Relaxed structures: amorphous SiO2/HfO2 with an oxide layer of 75% Ga and 25% B

Each slab has the added oxide between SiO2 below and HfO2 above. Learned potentials melted, quenched and relaxed it. DFT then relaxed only its middle, for up to 12 steps.

A slab (B2Ga6Hf24O108Si24), relaxed in r2SCAN:
164
Lattice="10.5 0 0 0 10.5 0 0 0 29" pbc="T T F"
O 2.996 5.014 5.229
O 5.366 3.873 5.63
O 5.246 6.572 5.569
Si 4.455 5.193 5.932
O 0.257 4.085 6.193
O 7.318 8.254 6.164
Si 1.819 4.564 6.296
O 7.016 1.911 6.368
O 10.146 8.079 6.518
O 3.101 0.407 6.75
Si 5.887 7.631 6.654
O 2.465 3.141 6.817
Si 5.922 2.995 6.89
O 4.772 8.794 6.907
O 1.563 6.036 6.96
Si 8.675 8.676 7.002
O 8.685 10.321 7.051
O 2.119 8.527 7.336
Si 8.118 1.306 7.402
Si 0.922 7.451 7.399
Si 3.167 1.871 7.498
O 9.255 2.443 7.513
Si 3.418 9.474 7.483
O 4.739 2.2 7.646
Si 10.026 3.853 7.646
O 4.248 5.209 7.59
O 6.521 4.073 7.981
O 9.201 5.213 8.047
O 6.17 6.789 8.027
O 8.483 7.932 8.427
Si 5.619 5.339 8.5
O 7.323 1.287 8.817
O 0.644 3.569 8.8
Si 9.276 6.598 8.946
O 0.328 7.123 8.892
O 2.486 1.594 8.953
O 3.622 9.763 9.085
Si 2.533 0.227 9.838
O 0.988 10.237 10.032
O 8.329 3.277 10.128
O 5.52 5.296 10.073
Si 7.931 1.716 10.24
O 8.555 6.115 10.298
Si 0.847 3.624 10.471
O 9.158 0.743 10.605
O 2.248 4.317 10.975
Si 8.593 4.631 10.986
O 0.774 2.141 11.118
Si 0.169 0.621 11.154
O 10.185 4.471 11.301
O 2.963 0.409 11.361
O 6.835 1.509 11.398
Si 5.916 5.505 11.624
O 7.301 4.693 11.985
O 6.204 7.048 11.953
O 7.174 9.445 12.126
Si 3.172 4.223 12.335
O 4.571 5.028 12.358
Si 6.565 0.377 12.496
O 3.573 2.679 12.477
O 0.229 0.004 12.643
Si 3.53 1.101 12.674
O 4.973 0.383 12.75
Si 7.087 8.005 12.9
O 8.587 7.392 13.127
O 2.385 4.816 13.625
O 2.691 0.809 14.043
O 7.073 0.801 14.01
Ga 0.875 0.329 14.307
O 6.329 8.177 14.3
O 5.621 2.664 14.395
Ga 9.727 7.416 14.454
B 5.926 1.361 14.596
O 7.838 4.149 14.908
Si 1.453 5.029 14.912
O 0.659 6.462 14.885
O 0.38 3.84 14.979
O 9.929 1.146 15.249
O 5.126 0.521 15.322
Si 6.346 3.743 15.395
O 5.323 4.95 15.619
Ga 5.981 9.3 15.605
O 1.679 9.597 15.558
O 9.77 8.726 15.669
Hf 9.292 3.277 15.945
Ga 8.989 10.361 16.183
Hf 3.257 0.327 16.289
O 2.277 5.089 16.363
O 2.062 1.835 16.579
O 7.32 9.976 16.632
O 6.676 2.806 16.697
Ga 4.096 5.08 16.911
O 4.855 8.946 16.985
Hf 0.832 8.693 17.231
O 9.6 4.64 17.411
O 9.416 2.182 17.66
O 2.11 7.266 17.849
O 10 10.246 17.858
O 4.417 0.732 17.984
O 10.06 7.211 18.002
O 2.067 10.192 17.975
Hf 0.868 1.525 18.133
O 4.187 3.639 18.109
O 4.843 6.396 18.053
Hf 0.85 5.564 18.176
Ga 6.05 9.485 18.372
Hf 5.864 2.259 18.488
O 1.127 3.534 18.646
O 6.915 0.606 19.042
B 5.738 5.965 19.077
O 7.069 6.134 19.086
O 7.624 8.755 19.091
O 7.277 3.341 19.34
Hf 9.157 3.535 19.307
Hf 3.385 7.229 19.567
Hf 8.75 7.173 19.56
Hf 8.769 10.449 19.617
Hf 2.998 3.47 19.728
O 2.316 5.463 19.673
Hf 3.364 10.484 19.659
O 2.123 1.608 19.761
O 9.973 5.389 19.947
O 4.894 8.933 19.858
O 9.914 1.721 20.027
O 2.354 8.807 20.049
O 4.97 5.523 20.134
O 4.644 2.018 20.154
O 9.892 8.857 20.153
O 3.605 0.134 21.731
O 8.856 0.134 21.72
O 3.606 3.613 21.729
O 8.857 3.611 21.721
O 3.619 7.123 21.726
O 8.87 7.123 21.716
O 0.886 0.125 21.926
O 6.134 0.124 21.925
O 0.886 3.618 21.927
O 6.135 3.618 21.925
O 0.897 7.121 21.917
O 6.145 7.122 21.914
Hf 5.018 1.872 22.217
Hf 10.27 1.87 22.21
Hf 5.03 5.371 22.208
Hf 10.283 5.369 22.203
Hf 5.03 8.872 22.209
Hf 10.282 8.871 22.201
Hf 2.36 0.122 23.317
Hf 7.613 0.123 23.309
Hf 2.361 3.618 23.316
Hf 7.613 3.618 23.309
Hf 2.368 7.12 23.31
Hf 7.62 7.121 23.302
O 1.212 1.87 23.74
O 3.656 1.873 23.698
O 6.465 1.872 23.738
O 8.907 1.872 23.689
O 1.223 5.374 23.734
O 3.664 5.37 23.68
O 6.474 5.376 23.73
O 8.914 5.37 23.672
O 1.222 8.868 23.733
O 3.664 8.873 23.682
O 6.476 8.869 23.732
O 8.915 8.874 23.671

A slab (B2Ga6Hf24O108Si24), relaxed in r2SCAN:
164
Lattice="10.5 0 0 0 10.5 0 0 0 29" pbc="T T F"
O 10.183 8.895 5.488
O 0.717 1.18 5.711
O 10.373 3.712 5.837
O 9.416 6.224 5.759
O 7.665 4.291 6.109
O 4.187 0.811 6.206
Si 0.645 10.102 6.183
O 5.076 3.48 6.251
Si 9.2 7.764 6.254
O 7.568 8.087 6.308
O 2.205 9.547 6.339
O 2.51 2.918 6.388
Si 9.216 4.729 6.413
Si 0.905 2.618 6.514
O 4.89 8.663 6.661
Si 3.995 2.358 6.78
O 5.842 6.102 6.818
Si 6.223 4.49 6.856
Si 3.746 9.859 6.879
Si 6.169 7.696 7.117
O 10.27 10.38 7.516
O 9.73 7.758 7.789
O 9.373 4.705 8.043
O 0.59 2.769 8.134
O 4.166 2.169 8.4
O 6.368 3.982 8.384
Si 9.988 9.17 8.53
O 3.679 10.112 8.499
O 6.127 0.39 8.681
O 6.428 7.874 8.74
Si 10.389 3.931 9.055
Si 4.596 0.791 9.162
O 0.977 9.071 9.15
O 8.571 9.499 9.207
Si 7.448 0.13 9.617
O 8.284 1.525 9.578
O 1.273 4.617 9.617
O 4.139 4.389 9.653
Si 5.754 4.345 9.815
O 2.788 6.603 10.138
Si 2.719 4.985 10.243
O 9.465 3.643 10.341
Si 6.241 7.383 10.265
O 6.198 5.78 10.369
O 4.42 0.857 10.744
Si 8.2 2.702 10.655
O 4.864 8.039 10.738
O 6.684 3.333 10.779
Si 1.019 9.294 10.826
O 6.827 10.479 11.122
Si 3.387 7.659 11.218
O 0.458 0.247 11.321
O 7.394 7.825 11.309
O 2.547 9.03 11.28
O 0.163 8.07 11.511
O 2.875 4.495 11.774
Si 5.438 0.381 11.94
O 8.529 2.133 12.179
Ga 10.357 1.429 12.578
O 0.468 5.683 12.747
O 3.36 6.899 12.66
O 4.906 9.658 12.833
O 5.617 1.672 12.885
Si 0.05 7.245 12.923
Si 7.567 7.743 12.92
O 0.629 2.961 13.107
Si 3.393 5.317 13.077
Ga 7.041 2.631 13.299
O 8.994 7.175 13.329
O 4.902 4.915 13.487
O 6.477 6.691 13.52
O 7.554 9.277 13.544
B 6.205 5.334 13.577
Si 0.793 4.439 13.78
O 7.166 4.367 13.764
O 9.895 0.15 14.01
O 2.445 0.16 14.139
O 0.849 8.024 14.091
O 2.373 4.776 14.21
Ga 3.98 9.523 14.35
Si 8.349 10.283 14.515
O 7.645 1.325 14.672
Ga 0.965 9.68 14.741
O 0.006 4.603 15.165
O 3.876 7.907 15.211
O 4.535 0.02 15.836
Hf 2.865 1.474 15.802
O 4.131 3.028 15.959
O 8.318 9.7 15.997
O 1.358 2.543 16.218
Ga 7.448 1.794 16.427
O 1.513 10.08 16.439
B 3.744 7.46 16.452
O 3.869 6.158 16.858
Hf 0.822 4.332 16.97
O 8.95 2.475 17.258
O 6.438 3.074 17.303
Hf 4.632 4.269 17.356
O 1.226 6.348 17.369
O 6.496 0.589 17.529
O 6.425 5.536 17.63
O 3.463 8.288 17.613
O 9.609 5.198 17.675
O 3.146 1.058 17.823
Hf 4.604 9.995 17.751
Hf 7.976 9.602 17.98
O 2.716 4.264 18.13
Hf 7.965 4.269 18.109
O 9.809 10.431 18.065
Ga 1.051 9.808 18.183
O 6.067 8.623 18.258
O 8.46 7.842 18.661
O 0.664 3.029 18.828
Hf 2.66 6.541 18.769
Hf 10.147 6.728 18.969
Hf 9.724 1.673 19.118
O 4.619 3.045 19.149
Hf 6.427 6.854 19.137
O 1.096 8.2 19.069
Hf 2.581 2.367 19.228
Hf 6.238 1.828 19.258
O 4.593 6.003 19.529
O 4.823 0.331 19.62
O 7.931 0.36 19.64
O 1.194 0.626 19.589
O 7.992 2.92 19.583
O 8.046 5.623 19.672
O 1.113 5.601 19.755
O 2.839 1.638 21.274
O 6.338 1.636 21.275
O 9.845 1.64 21.276
O 2.837 6.888 21.273
O 6.342 6.885 21.271
O 9.849 6.89 21.274
O 2.835 4.361 21.471
O 6.338 4.358 21.468
O 9.839 4.361 21.468
O 2.84 9.611 21.474
O 6.339 9.608 21.468
O 9.841 9.611 21.473
Hf 1.09 0.226 21.761
Hf 4.588 0.224 21.759
Hf 8.088 0.223 21.76
Hf 1.088 5.478 21.757
Hf 4.586 5.473 21.753
Hf 8.087 5.473 21.755
Hf 2.835 2.888 22.86
Hf 6.335 2.887 22.859
Hf 9.838 2.89 22.86
Hf 2.839 8.137 22.86
Hf 6.339 8.134 22.858
Hf 9.842 8.139 22.862
O 1.088 1.596 23.233
O 4.587 1.591 23.233
O 8.084 1.591 23.231
O 1.089 6.844 23.233
O 4.59 6.839 23.226
O 8.089 6.841 23.227
O 1.085 4.038 23.286
O 4.587 4.032 23.281
O 8.087 4.034 23.282
O 1.091 9.287 23.29
O 4.591 9.281 23.285
O 8.087 9.283 23.285

A slab (B2Ga6Hf24O108Si24), relaxed in r2SCAN:
164
Lattice="10.5 0 0 0 10.5 0 0 0 29" pbc="T T F"
O 1.71 0.561 5.385
O 2.025 3.406 5.512
O 8.828 3.955 5.823
O 2.77 6.049 5.774
O 9.518 6.581 5.764
O 4.935 7.755 5.887
O 2.35 8.626 5.892
O 10.242 9.147 5.858
Si 1.447 2 6.105
O 10.325 1.927 6.228
Si 1.227 9.735 6.228
O 7.623 1.511 6.333
Si 3.375 7.465 6.343
O 7.717 8.217 6.439
Si 2.111 4.739 6.488
Si 9.323 7.994 6.546
Si 8.882 2.516 6.6
Si 9.522 5.212 6.607
Si 6.15 8.318 6.859
O 0.576 4.932 6.987
O 5.924 9.937 6.951
Si 6.875 0.625 7.499
O 2.175 1.933 7.563
O 3.033 4.495 7.784
O 1.116 10.161 7.817
O 8.635 5.38 7.974
O 3.365 7.484 7.968
O 9.944 7.774 8.053
O 8.842 2.826 8.198
O 5.944 7.46 8.239
O 8.086 10.448 8.344
O 5.98 1.523 8.491
Si 1.67 0.915 8.715
Si 8.258 4.146 8.95
Si 4.543 7.228 9.057
O 6.67 3.954 9.173
Si 3.375 4.413 9.35
O 2.897 0.281 9.582
Si 5.821 2.683 9.619
Si 10.126 7.956 9.646
O 4.287 3.116 9.673
O 4.216 5.765 9.707
O 0.806 1.769 9.772
Si 8.234 10.329 9.956
O 2.03 4.109 10.228
O 1.158 8.057 10.197
O 9.45 9.324 10.155
O 4.588 8.295 10.258
O 8.714 3.879 10.509
O 6.848 9.731 10.527
O 9.469 6.761 10.552
O 8.645 1.2 10.673
Si 1.493 2.726 10.922
O 6.461 2.407 11.097
Si 3.07 0.361 11.197
Si 5.505 9.203 11.237
Si 8.085 2.579 11.321
O 2.721 1.888 11.618
O 4.574 10.474 11.633
Si 1.417 8.395 11.784
O 2.019 9.873 11.935
O 0.421 2.97 12.061
Si 9.573 6.8 12.191
O 2.384 7.334 12.483
O 5.901 8.339 12.525
O 10.409 8.251 12.557
O 10.474 5.652 12.85
O 8.081 6.795 12.782
O 8.527 2.646 12.879
O 2.857 4.506 12.857
O 10.266 0.661 13.261
Si 10.089 2.264 13.269
Ga 1.702 5.886 13.284
B 3.825 3.892 13.364
Si 7.059 7.82 13.535
O 4.791 3.329 13.928
O 7.941 9.062 14.03
Ga 9.557 9.803 14.182
O 0.121 2.908 14.649
O 6.274 7.064 14.726
O 2.951 1.401 15.102
O 5.51 0.916 15.208
O 1.92 6.064 15.163
O 3.468 8.327 15.264
O 0.356 9.245 15.523
O 8.813 0.396 15.732
Ga 1.457 2.321 15.703
Hf 3.943 10.246 15.836
Hf 4.584 2.726 15.926
O 2.655 3.837 15.883
B 1.849 4.964 16.033
Ga 7.124 0.92 16.097
Hf 5.024 7.101 16.238
O 6.69 2.743 16.313
O 5.265 4.921 16.405
Hf 1.768 7.94 16.427
O 5.513 9.135 16.664
Ga 10.287 0.029 16.783
Ga 6.977 4.409 16.917
O 0.937 4.989 16.994
O 0.647 1.622 17.201
O 2.515 9.706 17.244
O 4.071 1.299 17.454
O 3.246 6.954 17.487
O 8.333 5.391 17.577
O 0.212 7.507 17.843
O 6.969 0.547 17.941
O 6.308 7.142 17.86
Hf 10.261 5.412 18.532
Hf 6.428 9.136 18.522
O 10.182 10.224 18.576
O 6.614 3.916 18.89
Hf 3.264 0.064 19.05
O 10.101 3.556 18.983
Hf 10.45 1.713 19.336
Hf 6.951 5.914 19.313
O 8.188 8.62 19.278
O 4.546 8.944 19.289
Hf 6.74 1.979 19.44
Hf 3.204 7.264 19.511
Hf 10.255 8.453 19.536
O 1.912 8.876 19.635
O 1.468 6.153 19.833
O 5.122 0.932 19.92
O 1.753 1.085 19.916
O 8.545 1.293 19.958
O 8.855 6.144 19.955
O 5.025 6.193 19.96
O 3.354 2.256 21.578
O 6.854 2.263 21.583
O 10.348 2.26 21.572
O 3.363 7.504 21.573
O 6.87 7.511 21.577
O 10.353 7.505 21.568
O 3.359 4.977 21.774
O 6.858 4.983 21.78
O 10.358 4.977 21.769
O 3.361 10.229 21.765
O 6.859 10.233 21.772
O 10.356 10.232 21.762
Hf 1.607 0.844 22.051
Hf 5.109 0.847 22.063
Hf 8.607 0.851 22.057
Hf 1.608 6.09 22.055
Hf 5.109 6.095 22.062
Hf 8.611 6.098 22.059
Hf 3.355 3.506 23.165
Hf 6.856 3.513 23.169
Hf 10.355 3.507 23.161
Hf 3.361 8.758 23.156
Hf 6.864 8.761 23.162
Hf 10.359 8.759 23.152
O 1.6 2.21 23.526
O 5.102 2.213 23.539
O 8.607 2.217 23.535
O 1.609 7.463 23.521
O 5.114 7.463 23.532
O 8.619 7.467 23.534
O 1.606 4.654 23.589
O 5.103 4.656 23.594
O 8.608 4.661 23.59
O 1.61 9.904 23.576
O 5.109 9.904 23.586
O 8.612 9.91 23.583

A slab (B2Ga6Hf24O108Si24), relaxed in r2SCAN:
164
Lattice="10.5 0 0 0 10.5 0 0 0 29" pbc="T T F"
O 8.546 9.016 5.369
O 9.991 1.163 5.566
O 8.214 6.169 5.599
O 1.482 3.083 5.994
O 9.409 3.753 6.012
Si 7.879 7.685 6.133
Si 9.007 10.452 6.121
O 6.736 4.058 6.195
O 7.59 0.715 6.337
O 2.165 5.665 6.278
O 6.249 7.796 6.288
Si 10.462 2.546 6.355
Si 8.198 4.75 6.442
O 4.088 3.887 6.615
O 3.49 7.952 6.581
Si 2.477 4.132 6.763
O 5.176 10.099 6.804
Si 4.969 8.501 7.026
Si 5.566 3.624 7.243
Si 2.273 7.023 7.176
O 0.841 7.789 7.225
Si 6.334 0.602 7.356
O 9.816 9.944 7.446
O 5.664 2.043 7.556
O 8.616 7.689 7.57
O 10.492 2.224 7.938
Si 10.016 8.405 7.947
O 8.33 4.993 8.059
O 2.137 4.033 8.347
O 5.89 4.426 8.642
O 4.992 8.235 8.615
O 6.987 0.029 8.721
O 2.608 6.528 8.701
Si 7.31 4.896 9.323
Si 0.092 1.588 9.434
Si 2.485 5.13 9.492
O 10.32 8.336 9.527
O 9.354 0.625 9.842
O 1.482 0.721 9.815
O 4.096 10.453 9.79
O 7.127 6.414 9.923
Si 4.253 8.809 9.978
Si 7.823 0.095 10.106
O 3.836 4.933 10.348
O 0.088 2.883 10.393
O 7.803 3.769 10.35
Si 2.996 0.914 10.514
O 3.375 2.47 10.537
O 2.76 8.416 10.485
O 1.249 5.006 10.564
Ga 1.035 8.754 10.747
O 7.759 9.062 10.68
Si 6.869 7.685 10.935
O 5.334 8.233 11.036
O 7.147 1.228 11.054
B 0.617 3.903 11.085
Si 4.078 3.693 11.39
Si 7.143 2.801 11.503
O 5.612 3.306 11.657
O 2.918 0.458 12.05
O 7.182 7.031 12.368
O 0.263 8.995 12.39
O 0.538 3.835 12.459
O 7.976 3.036 12.84
O 3.369 4.074 12.775
O 10.171 1.094 12.967
Ga 9.678 2.811 13.335
Ga 1.865 4.927 13.279
O 9.379 5.839 13.325
O 1.541 6.669 13.351
Si 0.262 10.236 13.499
Si 3.212 0.152 13.611
Si 7.868 6.301 13.631
O 4.282 9.401 13.655
O 1.736 10.276 14.144
Hf 10.415 7.368 14.213
O 3.719 1.417 14.464
O 6.798 5.516 14.571
O 8.234 7.525 14.723
O 9.929 9.474 14.702
O 10.007 3.304 15.025
O 4.594 7.021 15.135
Si 4.544 8.68 15.086
O 1.92 4.542 15.175
Ga 6.7 7.024 15.681
O 6.049 8.971 15.734
Si 0.647 3.744 16.035
O 0.417 7.01 16.035
O 3.44 9.352 16
Ga 3.212 2.039 16.058
Hf 3.707 5.473 16.229
O 4.504 3.395 16.392
Ga 9.74 9.764 16.522
O 1.417 2.412 16.62
O 0.954 10.271 17.038
O 8.329 0.395 17.105
O 2.93 7.057 17.225
O 10.377 4.558 17.264
O 2.409 4.662 17.514
O 6.475 7.068 17.499
O 8.71 8.487 17.491
O 3.205 1.036 17.632
O 7.357 4.689 17.575
Hf 2.607 9.059 17.745
Hf 6.652 9.459 17.664
Hf 5.979 3.145 17.829
Hf 1.015 6.259 17.846
O 6.138 1.053 18.07
O 5.079 5.19 18.164
B 6.542 5.865 18.278
Hf 1.083 1.263 18.5
O 0.894 8.172 18.539
O 4.741 9.421 18.51
O 9.887 2.485 18.79
Hf 8.424 1.078 19.044
Hf 8.894 4.484 18.957
O 9.831 6.256 19.148
Hf 3.343 4.401 19.227
Hf 4.256 0.763 19.279
O 4.727 2.804 19.305
Hf 9.538 8.354 19.29
O 10.086 10.387 19.256
O 7.452 2.895 19.492
O 7.196 5.963 19.525
O 2.332 10.25 19.489
O 2.122 2.746 19.584
O 2.142 5.979 19.644
O 7.531 9.679 19.558
O 3.406 1.013 21.224
O 8.659 1.015 21.233
O 3.405 4.517 21.226
O 8.655 4.518 21.233
O 3.407 8.016 21.225
O 8.658 8.014 21.232
O 0.879 1.02 21.424
O 6.131 1.022 21.424
O 0.877 4.52 21.421
O 6.13 4.521 21.424
O 0.88 8.019 21.423
O 6.131 8.021 21.426
Hf 1.993 2.771 21.709
Hf 7.245 2.771 21.716
Hf 1.994 6.27 21.709
Hf 7.246 6.271 21.718
Hf 1.995 9.77 21.71
Hf 7.247 9.771 21.717
Hf 4.658 1.019 22.81
Hf 9.911 1.02 22.816
Hf 4.658 4.52 22.81
Hf 9.911 4.519 22.815
Hf 4.658 8.02 22.811
Hf 9.91 8.019 22.815
O 0.556 2.771 23.237
O 3.363 2.768 23.18
O 5.804 2.77 23.238
O 8.615 2.771 23.189
O 0.558 6.269 23.236
O 3.365 6.271 23.181
O 5.805 6.27 23.238
O 8.616 6.271 23.192
O 0.557 9.771 23.236
O 3.365 9.768 23.183
O 5.805 9.772 23.237
O 8.617 9.767 23.19

A slab (B2Ga6Hf24O108Si24), relaxed in r2SCAN:
164
Lattice="10.5 0 0 0 10.5 0 0 0 29" pbc="T T F"
O 1.194 2.421 5.406
O 9.444 0.815 5.766
O 3.773 2.955 5.831
O 1.853 4.984 5.789
O 1.628 7.661 5.884
O 5.391 8.342 6.04
Si 2.246 3.444 6.124
O 3.962 6.274 6.11
O 7.312 9.922 6.065
O 5.031 0.62 6.18
Si 0.433 1.247 6.228
O 1.341 10.381 6.185
O 9.752 8.802 6.354
Si 2.404 6.354 6.479
O 6.418 5.698 6.611
Si 0.856 8.887 6.622
Si 8.786 10.09 6.617
Si 4.861 2.137 6.738
Si 5.823 9.786 6.654
O 6.269 3.005 6.75
Si 5.295 6.881 6.753
Si 6.443 4.4 7.603
O 0.125 1.775 7.731
O 2.088 3.343 7.723
O 2.34 6.485 8.108
O 1.108 8.76 8.22
O 8.699 10.322 8.233
O 4.353 1.982 8.289
O 5.719 9.681 8.282
O 5.27 7.155 8.355
O 5.158 4.375 8.599
O 7.704 4.504 8.634
Si 0.986 2.712 8.711
Si 1.553 7.498 9.121
Si 5.941 8.342 9.211
O 0.192 6.665 9.318
Si 4.862 2.975 9.408
O 0.121 3.906 9.358
O 7.566 8.122 9.436
Ga 9.009 9.156 9.517
O 6.119 2.189 10.035
O 1.408 1.975 10.078
Si 10.479 5.297 10.172
Si 7.689 4.751 10.278
O 10.428 9.784 10.401
O 3.704 2.909 10.526
O 2.019 8.126 10.547
O 8.983 5.588 10.647
O 2.708 0.038 10.687
O 6.391 5.58 10.776
O 5.438 8.083 10.763
Si 2.738 1.666 10.921
Si 1.406 9.594 10.992
O 7.902 3.42 11.207
Si 6.743 2.334 11.53
O 0.947 5.354 11.451
Si 5.959 6.835 11.732
O 7.262 0.903 12.115
O 10.116 7.917 12.406
O 5.638 2.923 12.509
O 2.865 1.723 12.555
O 4.708 6.293 12.628
O 1.02 10.062 12.637
O 7.198 7.225 12.729
Hf 0.703 6.353 13.101
O 2.672 4.219 13.288
Ga 4.147 3.255 13.361
Si 10.257 9.147 13.421
Ga 1.317 1.286 13.453
O 2.425 7.243 13.483
Si 7.871 0.829 13.645
O 9.18 5.534 13.598
O 9.071 10.225 13.578
O 0.543 2.983 13.659
Si 3.909 6.856 13.941
O 8.361 2.294 13.976
Si 7.834 6.444 14.053
B 1.657 3.874 14.205
Ga 9.361 3.767 14.302
O 6.747 5.349 14.474
O 4.809 8.086 14.502
O 1.004 5.069 14.703
O 6.716 0.416 14.781
O 0.327 8.51 14.766
O 4.949 3.238 15.102
O 1.665 0.85 15.154
O 3.812 5.795 15.229
O 8.246 7.505 15.227
O 2.218 3.2 15.445
Ga 5.506 4.987 15.706
Ga 5.648 1.712 15.786
O 4.356 0.334 15.865
B 1.935 1.947 15.929
Hf 5.591 9.241 15.874
O 8.973 4.016 16.02
Hf 9.78 8.203 16.525
Hf 2.078 5.27 16.636
O 9.092 10.036 16.693
O 0.684 6.53 17.099
O 2.064 1.632 17.237
O 5.903 5.516 17.34
O 4.26 8.682 17.315
Hf 2.822 10.172 17.27
O 0.749 3.882 17.438
O 6.281 1.985 17.462
Si 9.556 3.775 17.475
O 1.095 9.27 17.485
O 6.627 9.62 17.556
Hf 8.082 0.678 17.958
O 9.403 2.261 18.029
O 3.256 5.666 18.143
O 9.054 4.904 18.501
O 9.425 7.79 18.499
O 3.869 0.262 18.846
Hf 1.453 2.538 19.047
O 3.372 2.979 18.984
Hf 5.044 5.735 19.059
Hf 5.356 9.395 19.14
Hf 0.019 6.065 19.186
Hf 5.148 2.273 19.261
Hf 0.059 9.387 19.321
O 8.893 10.413 19.453
O 5.85 7.516 19.617
O 1.173 0.621 19.7
O 6.343 0.609 19.726
O 5.976 4.044 19.695
O 1.051 4.319 19.83
O 1.119 7.662 19.83
O 5.061 2.364 21.397
O 10.311 2.366 21.395
O 5.06 5.867 21.396
O 10.31 5.867 21.394
O 5.06 9.365 21.394
O 10.31 9.368 21.394
O 2.339 2.358 21.591
O 7.588 2.36 21.592
O 2.338 5.857 21.591
O 7.589 5.858 21.593
O 2.338 9.358 21.591
O 7.588 9.358 21.59
Hf 1.225 0.609 21.88
Hf 6.475 0.608 21.879
Hf 1.226 4.108 21.879
Hf 6.476 4.11 21.881
Hf 1.226 7.609 21.877
Hf 6.476 7.609 21.88
Hf 3.811 2.358 22.981
Hf 9.062 2.359 22.981
Hf 3.811 5.858 22.98
Hf 9.062 5.859 22.979
Hf 3.812 9.357 22.979
Hf 9.062 9.358 22.98
O 10.357 4.114 23.35
O 2.666 0.608 23.405
O 5.107 0.61 23.352
O 7.916 0.608 23.404
O 10.357 0.613 23.353
O 2.665 4.107 23.406
O 5.106 4.113 23.352
O 7.916 4.108 23.408
O 2.666 7.607 23.404
O 5.107 7.613 23.352
O 7.917 7.608 23.405
O 10.357 7.614 23.35

A slab (B2Ga6Hf24O108Si24), relaxed in r2SCAN:
164
Lattice="10.5 0 0 0 10.5 0 0 0 29" pbc="T T F"
O 4.05 3.231 5.485
O 6.595 4.036 5.558
O 1.349 4.02 5.738
O 7.47 6.649 5.748
O 6.12 1.372 5.895
O 5.039 7.69 5.903
O 3.249 5.728 5.968
Si 5.555 2.891 6.07
O 6.96 9.418 6.105
Si 2.902 4.169 6.218
O 9.084 4.483 6.157
Si 7.578 5.099 6.322
Si 6.583 7.89 6.385
O 8.576 0.774 6.577
Si 0.034 3.964 6.722
Si 3.808 7.034 6.732
Si 7.029 0.372 6.831
O 2.605 8.134 6.842
O 0.008 2.388 7.11
O 0.534 10.145 7.074
Si 9.966 0.881 7.387
O 5.448 2.96 7.676
Si 1.488 8.949 7.728
O 2.979 3.756 7.809
O 0.316 5.029 7.914
O 6.995 5.216 7.857
O 6.71 7.757 8.009
O 4.504 6.445 8.106
O 0.514 7.755 8.284
O 6.599 0.377 8.455
Si 4.164 3.02 8.633
Si 6.077 6.374 8.576
O 2.411 9.719 8.813
O 9.461 0.794 8.916
Si 0.559 6.25 8.925
O 3.743 1.508 9.042
O 2.101 6.127 9.517
Si 2.542 0.629 9.671
O 1.304 1.692 9.892
Si 6.377 10.407 10.006
O 4.685 3.564 10.097
O 10.086 6.243 10.211
O 6.207 6.471 10.171
O 5.463 9.069 10.247
Si 9.284 0.312 10.444
O 7.858 10.103 10.633
O 5.744 1.167 10.801
O 0.213 3.873 10.802
Si 2.463 6.683 11.009
O -0.001 9.889 11.01
Si 0.42 2.333 11.133
Si 5.49 7.637 11.074
O 2.666 0.019 11.178
O 1.701 8.073 11.18
O 9.431 1.694 11.261
Si 5.207 2.606 11.347
O 4.009 6.964 11.332
Si 0.08 5.324 11.461
Si 1.444 9.551 11.66
O 1.598 5.697 12.008
O 6.39 3.273 12.239
O 3.996 2.373 12.395
O 6.265 7.919 12.434
O 1.06 2.113 12.586
O 9.451 5.457 12.586
O 1.481 9.669 13.274
Ga 2.569 2.321 13.413
Ga 6.645 2.549 13.845
O 6.889 0.737 14.096
Si 9.276 6.091 14.058
Ga 6.559 7.544 14.144
O 10.063 7.495 14.137
O 2.907 8.096 14.395
B 1.883 8.993 14.377
O 9.133 10.383 14.431
O 7.751 6.232 14.538
B 7.719 10.272 14.458
O 5.135 6.828 14.969
O 2.644 2.699 15.142
O 7.909 3.151 15.096
O 9.99 5.033 15.058
O 7.284 9.065 15.068
O 5.404 2.841 15.262
Ga 9.821 8.742 15.345
O 10.401 2.531 15.514
Si 3.668 7.117 15.452
O 1.203 9.311 15.527
Ga 3.932 3.918 15.582
O 2.978 5.625 15.615
Si 9.334 3.711 15.674
Ga 9.819 0.872 15.903
Hf 6.752 2.325 16.898
O 9.325 9.611 16.855
O 3.485 7.727 17.006
O 6.059 0.39 17.113
O 0.732 0.69 17.221
O 8.52 1.361 17.176
O 8.771 4.18 17.184
O 6.116 4.263 17.293
O 8.648 7.334 17.319
O 3.233 0.545 17.395
O 3.483 3.904 17.387
O 0.951 4.068 17.438
O 0.964 7.519 17.408
O 6.161 7.542 17.355
Hf 7.273 9.22 17.466
Hf 1.885 9.412 17.619
Hf 2.024 2.296 17.655
Hf 1.947 5.767 17.681
Hf 7.289 5.853 17.736
Hf 4.683 0.519 18.795
Hf 9.722 0.664 18.841
O 5.777 2.28 18.754
Hf 4.699 7.617 18.845
Hf 9.951 7.608 18.835
Hf 9.927 3.99 18.926
Hf 4.784 4.066 18.922
O 0.579 2.256 19.11
O 0.489 5.82 19.141
O 5.796 9.318 19.058
O 0.515 9.419 19.081
O 3.261 5.866 19.2
O 5.797 5.869 19.191
O 3.241 9.206 19.232
O 8.426 9.393 19.231
O 3.273 2.325 19.322
O 8.479 5.72 19.337
O 8.579 2.386 19.409
O 4.4 0.578 20.975
O 9.649 0.579 20.968
O 4.397 4.074 20.976
O 9.647 4.076 20.971
O 4.395 7.572 20.969
O 9.645 7.574 20.964
O 1.87 0.577 21.169
O 7.117 0.574 21.166
O 1.867 4.075 21.17
O 7.116 4.073 21.168
O 1.864 7.575 21.159
O 7.115 7.574 21.158
Hf 8.231 5.824 21.447
Hf 8.231 9.324 21.445
Hf 2.984 2.327 21.46
Hf 8.233 2.324 21.453
Hf 2.981 5.827 21.453
Hf 2.981 9.324 21.451
Hf 0.394 0.574 22.556
Hf 5.645 0.571 22.56
Hf 0.392 4.075 22.559
Hf 5.645 4.073 22.561
Hf 0.392 7.574 22.551
Hf 5.644 7.572 22.553
O 4.347 2.327 22.939
O 9.595 2.327 22.93
O 4.345 5.827 22.931
O 9.594 5.83 22.927
O 4.347 9.323 22.926
O 9.596 9.325 22.921
O 1.538 2.325 22.983
O 6.79 2.321 22.979
O 1.537 5.827 22.977
O 6.789 5.825 22.975
O 1.539 9.322 22.976
O 6.79 9.32 22.976
